Relaxed surfaces of CsBa7Sc4Nb4O24 (P-43m)

Miller indices refer to the conventional cell with roughly a = 8.3 Å. A slab's termination, or an adsorbate's site, needn't be the most stable one. Unless it was free, the lattice is the bulk crystal's, which may come from another functional.

A (100) slab (14 Ba, 2 Cs, 8 Nb, 48 O and 8 Sc atoms), relaxed in r2SCAN with the first 40 atoms held:
80
Lattice="8.2613 0 0 0 8.2613 0 0 0 30.9146" pbc="T T F"
O 6.18 2.081 12.348
O 2.081 6.18 12.348
Ba 0 0 12.397
Ba 4.131 0 12.397
O 2.081 2.081 12.446
Ba 0 4.131 12.397
Ba 4.131 4.131 12.397
O 6.18 6.18 12.446
O 2.124 0.076 14.404
O 0.076 2.124 14.404
O 4.082 2.081 14.446
O 2.081 4.082 14.446
O 6.18 4.18 14.446
O 8.185 6.138 14.404
O 4.18 6.18 14.446
O 6.138 8.185 14.404
Nb 2.064 2.064 14.463
Sc 6.192 2.069 14.458
Sc 2.069 6.192 14.458
Nb 6.197 6.197 14.463
Cs 0 0 16.527
Ba 4.131 0 16.527
O 2.124 2.124 16.451
Ba 0 4.131 16.527
Ba 4.131 4.131 16.527
O 6.138 6.138 16.451
O 6.138 2.124 16.603
O 2.124 6.138 16.603
Sc 2.069 2.069 18.596
O 4.18 2.081 18.608
Nb 6.197 2.064 18.591
O 6.18 4.082 18.608
O 2.081 4.18 18.608
Nb 2.064 6.197 18.591
O 4.082 6.18 18.608
Sc 6.192 6.192 18.596
O 6.138 0.076 18.651
O 8.185 2.124 18.651
O 0.076 6.138 18.651
O 2.124 8.185 18.651
Cs 0 0 7.878
O 2.203 2.203 8.254
O 6.058 6.058 8.254
Ba 4.131 0 8.436
O 6.1 2.161 8.362
Ba 0 4.131 8.436
Ba 4.131 4.131 8.41
O 2.161 6.1 8.362
O 6.152 0.066 10.318
Nb 6.216 2.045 10.286
Sc 2.065 2.065 10.292
O 8.195 2.109 10.318
O 0.066 6.152 10.318
Nb 2.045 6.216 10.286
Sc 6.197 6.197 10.292
O 2.109 8.195 10.318
O 4.187 2.061 10.355
O 6.2 4.075 10.355
O 2.061 4.187 10.355
O 4.075 6.2 10.355
Ba 0 0 20.686
Ba 4.131 0 20.689
O 2.066 2.066 20.71
O 6.178 2.083 20.674
Ba 0 4.131 20.689
Ba 4.131 4.131 20.682
O 2.083 6.178 20.674
O 6.196 6.196 20.71
Nb 2.064 2.064 22.58
Nb 6.197 6.197 22.58
O 2.06 0.087 22.71
O 0.087 2.06 22.71
O 4.036 2.062 22.722
Sc 6.193 2.068 22.656
O 2.062 4.036 22.722
O 6.199 4.225 22.722
Sc 2.068 6.193 22.656
O 4.225 6.199 22.722
O 8.175 6.202 22.71
O 6.202 8.175 22.71

A (110) slab (14 Ba, 2 Cs, 8 Nb, 48 O and 8 Sc atoms), relaxed in r2SCAN with the first 32 atoms held:
80
Lattice="8.2613 0 0 0 11.6833 0 0 0 28.0272" pbc="T T F"
O 4.18 0 12.537
O 8.185 0 12.476
Sc 2.069 0 12.554
Nb 6.197 0 12.561
Ba 0 2.921 12.559
Ba 4.131 2.921 12.559
Sc 2.069 5.842 12.564
O 4.18 5.842 12.581
Nb 6.197 5.842 12.557
O 8.185 5.842 12.641
Ba 0 8.762 12.559
Ba 4.131 8.762 12.559
O 6.138 1.448 13.924
O 6.138 10.235 13.924
O 2.124 1.555 14.032
O 6.18 4.427 13.996
O 6.18 7.256 13.996
O 2.124 10.128 14.032
O 2.081 4.358 14.065
O 2.081 7.326 14.065
Cs 0 0 15.48
Ba 4.131 0 15.48
Nb 2.064 2.919 15.48
O 4.082 2.943 15.48
Sc 6.192 2.926 15.48
O 0.076 3.003 15.48
Ba 0 5.842 15.48
Ba 4.131 5.842 15.48
O 0.076 8.68 15.48
O 4.082 8.74 15.48
Nb 2.064 8.764 15.48
Sc 6.192 8.757 15.48
O 2.148 4.353 8.296
O 2.148 7.33 8.296
Cs 8.075 5.842 8.361
O 2.097 1.426 8.455
O 2.097 10.257 8.455
O 8.213 2.878 9.528
Nb 1.975 2.971 9.455
Nb 1.975 8.712 9.455
O 8.213 8.806 9.528
Ba 0.199 0 9.621
Ba 3.931 0 9.631
O 4.227 2.934 9.558
Ba 3.838 5.842 9.64
O 4.227 8.749 9.558
Sc 6.175 2.942 9.899
Sc 6.175 8.742 9.899
O 6.192 1.373 11.053
O 2.06 1.481 11.105
O 2.128 4.274 11.116
O 2.128 7.41 11.116
O 2.06 10.203 11.105
O 6.192 10.31 11.053
O 6.164 4.423 11.157
O 6.164 7.261 11.157
O 6.114 1.472 17
O 2.11 1.608 17.012
O 2.086 4.323 16.96
O 6.197 4.421 16.952
O 6.197 7.262 16.952
O 2.086 7.36 16.96
O 2.11 10.075 17.012
O 6.114 10.211 17
Sc 2.036 0 18.127
Sc 2.065 5.842 18.161
Ba 4.32 2.907 18.426
Ba 8.029 2.915 18.414
Ba 4.32 8.776 18.426
Ba 8.029 8.769 18.414
O 4.024 0 18.506
O 0.061 5.842 18.478
O 4.082 5.842 18.495
O 0.042 0 18.573
Nb 6.193 0 18.641
Nb 6.181 5.842 18.615
O 6.155 1.483 19.692
O 6.209 4.349 19.66
O 6.209 7.334 19.66
O 6.155 10.201 19.692

A (210) slab (21 Ba, 3 Cs, 12 Nb, 72 O and 12 Sc atoms), relaxed in r2SCAN with the first 60 atoms held:
120
Lattice="8.2613 0 0 0 18.4729 0 0 0 30.1067" pbc="T T F"
O 2.081 17.586 12.73
Cs 0 3.695 12.766
Ba 4.131 3.695 12.766
O 2.081 8.276 12.802
O 6.18 8.364 12.758
Ba 0 12.931 12.766
Ba 4.131 12.931 12.766
O 6.18 17.498 12.774
O 2.124 1.761 13.648
O 8.185 15.728 13.612
O 0.076 6.544 13.716
Nb 2.064 6.464 13.689
O 4.082 6.486 13.697
Sc 6.192 6.47 13.692
O 6.18 11.048 13.653
O 2.081 11.092 13.741
Sc 2.069 15.704 13.685
O 4.18 15.709 13.669
Nb 6.197 15.701 13.692
O 6.138 1.829 13.784
O 6.138 13.897 14.528
Ba 0 0 14.614
Ba 4.131 0 14.614
O 2.124 4.712 14.632
Ba 0 9.236 14.614
Ba 4.131 9.236 14.614
O 2.124 13.761 14.595
O 6.138 4.576 14.7
O 6.138 16.644 15.443
Sc 2.069 2.769 15.542
Nb 6.197 2.772 15.536
O 2.081 7.381 15.486
O 0.076 11.929 15.511
Nb 2.064 12.009 15.538
O 4.082 11.986 15.53
Sc 6.192 12.002 15.536
O 8.185 2.745 15.616
O 4.18 2.764 15.558
O 6.18 7.425 15.574
O 2.124 16.712 15.579
O 2.081 10.197 16.425
O 2.081 0.887 16.497
O 6.18 0.975 16.453
Ba 0 5.542 16.461
Ba 4.131 5.542 16.461
O 6.18 10.109 16.469
Cs 0 14.778 16.461
Ba 4.131 14.778 16.461
O 6.18 3.659 17.348
O 8.185 8.339 17.306
O 2.124 12.845 17.343
O 2.081 3.703 17.435
Sc 2.069 8.314 17.38
O 4.18 8.32 17.364
Nb 6.197 8.312 17.386
Nb 2.064 17.547 17.384
O 0.076 17.628 17.411
O 4.082 17.57 17.392
Sc 6.192 17.554 17.386
O 6.138 12.913 17.479
O 2.166 12.693 8.295
Cs 0.02 10.786 8.718
Ba 3.965 11.026 9.287
O 2.129 15.561 9.26
Nb 1.988 13.793 9.749
O 4.233 13.781 9.901
O 8.237 13.872 9.889
O 2.223 9.182 10.032
O 6.08 9.191 10.123
Sc 6.197 13.73 10.226
O 2.135 18.364 10.191
O 6.193 11.925 10.915
Ba 0.252 16.613 10.871
Ba 3.924 16.579 10.887
O 2.249 2.725 11.047
Ba 4.103 7.402 11.033
O 2.116 12.09 10.978
Ba 0.008 7.359 11.084
Nb 2.051 1.031 11.642
O 8.245 0.851 11.731
O 4.262 0.935 11.761
O 6.082 5.728 11.787
Nb 6.206 10.078 11.813
Sc 2.04 10.153 11.828
O 2.064 14.765 11.815
O 6.196 14.892 11.807
O 2.122 5.77 11.916
O 8.184 10.087 11.862
O 4.195 10.185 11.884
Sc 6.211 0.83 12.083
O 6.208 6.446 18.152
Ba 4.163 1.891 18.288
Ba 8.223 1.895 18.307
Ba 4.345 11.101 18.336
Ba 8.002 11.108 18.332
O 2.05 6.45 18.355
O 6.115 15.766 18.4
O 2.098 15.878 18.499
O 6.21 9.351 18.949
Nb 2.069 4.647 19.045
Sc 2.032 13.965 18.957
Sc 6.196 4.628 19.137
O 2.096 0.064 19.239
O 0.101 4.643 19.157
O 4.029 4.654 19.178
O 6.187 0.099 19.258
O 4.015 13.867 19.341
O 0.05 13.83 19.417
Nb 6.193 13.808 19.481
O 6.143 12.089 20.048
O 2.066 2.978 20.122
O 6.214 2.809 20.168
Ba 4.307 16.61 20.2
Ba 8.035 16.627 20.219
Nb 6.175 0.951 20.947
Sc 2.056 1.214 20.852
O 6.161 14.924 20.937
O 8.259 0.969 21.039
O 4.163 0.975 21.071
O 6.241 17.882 21.923

A (211) slab (28 Ba, 4 Cs, 16 Nb, 96 O and 16 Sc atoms), relaxed in r2SCAN with the first 68 atoms held:
160
Lattice="11.6833 0 0 0 14.309 0 0 0 29.8707" pbc="T T F"
Ba 0 2.385 12.405
Ba 5.842 2.385 12.405
Nb 0 5.964 12.405
Nb 5.842 5.961 12.407
Cs 0 9.539 12.405
Ba 5.842 9.539 12.405
Sc 0 13.123 12.405
Sc 5.842 13.114 12.411
O 3.003 9.583 12.467
O 8.68 9.583 12.467
O 4.394 4.814 13.146
O 7.29 4.814 13.146
O 1.415 4.78 13.222
O 10.269 4.78 13.222
O 1.555 11.948 13.303
O 4.358 11.896 13.287
O 7.326 11.896 13.287
O 10.128 11.948 13.303
O 5.842 7.178 13.982
O 0 0.046 14.119
Ba 2.921 0 14.091
O 5.842 0.01 14.144
Ba 8.762 0 14.091
Sc 2.916 3.575 14.088
Sc 8.768 3.575 14.088
O 0 7.043 14.077
Ba 2.921 7.155 14.091
Ba 8.762 7.155 14.091
Nb 2.919 10.731 14.09
Nb 8.764 10.731 14.09
O 4.394 2.274 14.942
O 7.29 2.274 14.942
O 1.415 2.357 14.935
O 10.269 2.357 14.935
O 4.358 9.586 14.921
O 7.326 9.586 14.921
O 1.555 9.583 14.975
O 10.128 9.583 14.975
O 2.943 11.896 15.738
O 8.74 11.896 15.738
Nb 0 1.192 15.78
Nb 5.842 1.195 15.778
Ba 0 4.77 15.778
O 2.838 4.814 15.84
Cs 5.842 4.77 15.778
O 8.845 4.814 15.84
Sc 0 8.345 15.784
Sc 5.842 8.353 15.778
Ba 0 11.924 15.778
Ba 5.842 11.924 15.778
O 1.448 0.044 16.518
O 10.235 0.044 16.518
O 4.427 0.01 16.594
O 7.256 0.01 16.594
O 1.484 7.126 16.66
O 10.199 7.126 16.66
O 4.286 7.178 16.676
O 7.397 7.178 16.676
O 5.842 2.274 17.45
O 0 2.408 17.354
Ba 2.921 2.385 17.464
Ba 8.762 2.385 17.464
Nb 2.923 5.961 17.463
Nb 8.761 5.961 17.463
Ba 2.921 9.539 17.464
Ba 8.762 9.539 17.464
Sc 2.926 13.114 17.461
Sc 8.757 13.114 17.461
O 0.689 4.709 7.687
O 10.969 4.739 7.716
O 0.004 11.663 7.789
Cs 5.84 14.162 8.076
O 4.415 11.563 8.298
O 7.263 11.561 8.297
Ba 0.09 7.037 9.013
Ba -0.001 14.199 8.994
Ba 5.87 7.206 9.108
Sc 0 3.452 9.231
O 2.889 6.845 9.196
O 8.612 6.826 9.194
Nb 11.682 10.633 9.243
Nb 5.838 10.816 9.157
O 2.74 14.22 9.214
O 8.947 14.218 9.216
Sc 5.845 3.325 9.277
O 10.206 9.518 9.539
O 1.496 9.556 9.562
O 1.484 2.322 9.845
O 10.2 2.324 9.849
O 4.327 2.369 9.82
O 7.358 2.365 9.82
O 4.547 9.325 9.813
O 7.145 9.342 9.83
O 5.844 4.808 10.512
Nb 2.911 1.066 10.635
Nb 8.774 1.064 10.638
Sc 2.963 8.247 10.579
Sc 8.734 8.236 10.563
O 11.669 11.995 10.552
O 0.015 4.788 10.677
Ba 3.024 11.923 10.675
Ba 8.653 11.917 10.677
Ba 2.894 4.728 10.785
Ba 8.797 4.731 10.773
O 5.836 11.811 10.77
O 10.271 7.019 11.536
O 4.454 7.056 11.548
O 4.309 0.034 11.558
O 7.375 0.031 11.557
O 1.459 0.051 11.558
O 10.225 0.057 11.564
O 1.416 7.033 11.567
O 7.232 7.067 11.571
O 2.922 2.388 12.338
O 8.758 2.39 12.341
O 5.859 9.587 17.607
O 11.652 9.567 17.565
O 10.137 4.837 18.319
O 4.245 4.799 18.389
O 7.449 4.801 18.371
O 1.498 4.877 18.353
O 1.484 11.881 18.41
O 4.393 11.932 18.381
O 7.301 11.91 18.385
O 10.19 11.856 18.411
Ba 5.838 0.003 19.006
Ba 0.049 7.196 19.092
O 2.946 7.173 19.144
Ba 5.798 7.178 19.065
O 3.031 0.079 19.249
O 8.643 0.066 19.24
Nb 0.042 10.83 19.244
Cs 0.007 0.073 19.283
Sc 5.822 3.76 19.342
O 8.737 7.12 19.334
Nb 5.804 10.852 19.27
Sc 0.027 3.795 19.357
O 1.383 9.588 20.05
O 10.205 9.57 20.121
O 4.442 9.695 20.123
O 7.302 9.647 20.17
O 4.466 2.351 20.341
O 7.288 2.401 20.339
O 1.558 2.528 20.3
O 10.139 2.486 20.273
Sc 8.75 8.541 20.636
Nb 2.947 1.336 20.658
Nb 8.75 1.297 20.654
O 5.936 5.12 20.673
O 11.448 5.135 20.694
Sc 2.926 8.467 20.682
O 5.859 12.117 20.654
Ba 8.78 4.796 20.758
O 11.654 11.885 20.765
Ba 8.81 12.063 20.803
Ba 2.887 12.066 20.876
Ba 3.014 5.06 21.027
O 2.942 7.221 22.045
O 2.871 0.214 22.06
O 8.818 0.198 22.068
